Relaxed structures: Fm-3m Ag(110) on P-4m2 InGaAs2(100) [zincblende (110)]

2 cells of Ag(110) on 1 of InGaAs2(100), with [001] along [010]; the film is strained by +2.7% and +1.1% in the plane and −1.1% along its normal. The learned potential PET-MAD placed the film on the substrate, for up to three pairs of terminations. DFT then relaxed up to 6 Å on each side of the interface, with the rest of the substrate held and the rest of the film rigid, and the same atoms of each slab alone.

The interface (16 Ag, 12 As, 6 Ga and 6 In atoms), relaxed in r2SCAN+rVV10:
40
Lattice="4.1287 0 0 0 5.929 0 0 0 48" pbc="T T F"
As 4.125 1.472 6.589
Ga 2.061 2.571 7.357
In 0.001 0.029 8.823
As 2.063 4.346 9.018
As 0.002 1.565 10.994
Ga 2.066 2.944 11.06
In 0 0 13.095
As 2.064 4.327 13.095
As 0 1.602 15.159
Ga 2.064 2.965 15.159
In 0 0 17.224
As 2.064 4.327 17.224
As 0 1.602 19.288
Ga 2.064 2.965 19.288
In 0 0 21.352
As 2.064 4.327 21.352
As 0 1.602 23.417
Ga 2.064 2.965 23.417
As 2.06 4.351 25.437
In 4.124 0.02 25.523
Ga 2.057 2.948 27.439
As 4.121 1.605 27.615
As 2.051 4.303 29.477
In 4.115 0.038 29.747
Ag 2.047 2.747 31.517
Ag 2.048 5.833 31.72
Ag 4.112 1.316 32.914
Ag 4.111 4.252 32.945
Ag 2.046 2.745 34.361
Ag 2.046 5.714 34.469
Ag 4.11 1.278 35.808
Ag 4.11 4.2 35.817
Ag 2.045 2.736 37.258
Ag 2.045 5.701 37.258
Ag 4.109 1.257 38.655
Ag 4.109 4.221 38.655
Ag 2.043 2.736 40.151
Ag 2.043 5.7 40.151
Ag 4.106 1.252 41.429
Ag 4.106 4.217 41.429

The slab of P-4m2 InGaAs2(100) [zincblende (110)] alone (12 As, 6 Ga and 6 In atoms), relaxed in r2SCAN+rVV10:
24
Lattice="4.1287 0 0 0 5.929 0 0 0 38.4" pbc="T T F"
As 4.125 1.472 7.592
Ga 2.061 2.571 8.36
In 0.001 0.029 9.827
As 2.063 4.346 10.021
As 0.002 1.565 11.997
Ga 2.066 2.944 12.063
In 0 0 14.098
As 2.064 4.327 14.098
As 0 1.602 16.163
Ga 2.064 2.965 16.163
In 0 0 18.227
As 2.064 4.327 18.227
As 0 1.602 20.291
Ga 2.064 2.965 20.291
In 0 0 22.356
As 2.064 4.327 22.356
As 0 1.602 24.42
Ga 2.064 2.965 24.42
As 2.065 4.305 26.494
In 0.001 5.92 26.467
As 4.126 1.601 28.56
Ga 2.062 2.974 28.608
In 4.122 5.5 30.159
As 2.059 4.099 30.808

The strained slab of Fm-3m Ag(110) alone (16 Ag atoms), relaxed in r2SCAN+rVV10:
16
Lattice="4.1287 0 0 0 5.929 0 0 0 23.04" pbc="T T F"
Ag 2.038 2.717 6.63
Ag 2.038 5.682 6.632
Ag 4.104 1.235 7.908
Ag 4.104 4.197 7.906
Ag 2.04 2.712 9.411
Ag 2.04 5.675 9.412
Ag 4.105 1.227 10.8
Ag 4.105 4.19 10.8
Ag 2.041 2.707 12.238
Ag 2.041 5.671 12.238
Ag 4.105 1.227 13.636
Ag 4.105 4.192 13.636
Ag 2.039 2.706 15.132
Ag 2.039 5.671 15.132
Ag 4.102 1.223 16.41
Ag 4.102 4.188 16.41

The interface (16 Ag, 12 As, 6 Ga and 6 In atoms), relaxed in r2SCAN+rVV10:
40
Lattice="4.1287 0 0 0 5.929 0 0 0 48" pbc="T T F"
As 2.058 4.101 6.597
In 4.123 5.509 7.235
As 0 1.605 8.843
Ga 2.066 2.978 8.797
As 2.065 4.307 10.912
In 0.001 5.923 10.935
As 0 1.602 12.985
Ga 2.064 2.965 12.985
In 0 0 15.049
As 2.064 4.327 15.049
As 0 1.602 17.113
Ga 2.064 2.965 17.113
In 0 0 19.178
As 2.064 4.327 19.178
As 0 1.602 21.242
Ga 2.064 2.965 21.242
In 0 0 23.306
As 2.064 4.327 23.306
As 0.011 1.589 25.381
Ga 2.075 2.952 25.37
As 2.104 4.292 27.449
In 0.045 5.875 27.416
As 4.095 1.478 29.543
Ga 2.063 2.886 29.478
Ag 0.53 0.043 31.576
Ag 0.562 3.161 31.601
Ag 2.617 1.579 32.917
Ag 2.59 4.534 32.915
Ag 0.548 0.066 34.37
Ag 0.537 3.03 34.402
Ag 2.604 1.528 35.789
Ag 2.625 4.515 35.795
Ag 0.556 0.055 37.233
Ag 0.556 3.02 37.233
Ag 2.62 1.541 38.631
Ag 2.62 4.505 38.631
Ag 0.554 0.055 40.126
Ag 0.554 3.019 40.126
Ag 2.617 1.536 41.404
Ag 2.617 4.501 41.404

The slab of P-4m2 InGaAs2(100) [zincblende (110)] alone (12 As, 6 Ga and 6 In atoms), relaxed in r2SCAN+rVV10:
24
Lattice="4.1287 0 0 0 5.929 0 0 0 38.4" pbc="T T F"
As 2.058 4.101 7.592
In 4.123 5.509 8.23
As 0 1.605 9.838
Ga 2.066 2.978 9.792
As 2.065 4.307 11.907
In 0.001 5.923 11.93
As 0 1.602 13.98
Ga 2.064 2.965 13.98
In 0 0 16.044
As 2.064 4.327 16.044
As 0 1.602 18.108
Ga 2.064 2.965 18.108
In 0 0 20.173
As 2.064 4.327 20.173
As 0 1.602 22.237
Ga 2.064 2.965 22.237
In 0 0 24.301
As 2.064 4.327 24.301
Ga 2.065 2.942 26.335
As 0.001 1.563 26.404
As 2.061 4.345 28.377
In 4.126 0.028 28.573
Ga 2.059 2.566 30.03
As 4.124 1.471 30.808
